Relaxed structures from a DFT study of the gas-phase ligand exchange ZrF4 + SiH2Cl2 → ZrClF3 + SiH2ClF

They can include metastable forms and fragments. Learned potentials proposed many of the starting structures.

The products' complex (2 Cl, 4 F, 2 H, 1 Si and 1 Zr atoms, singlet), relaxed in ωB97X-D3(BJ):
10
pbc="F F F"
Zr 1.384 -0.022 1.203
F 2.464 -0.723 -0.192
F -0.289 -0.757 -0.382
F 2.684 0.562 2.444
F 0.417 -1.295 2.228
Cl 0.251 2.015 0.713
Si -1.436 0.034 -1.246
H -2.394 0.596 -0.286
H -0.743 0.986 -2.121
Cl -2.338 -1.397 -2.361
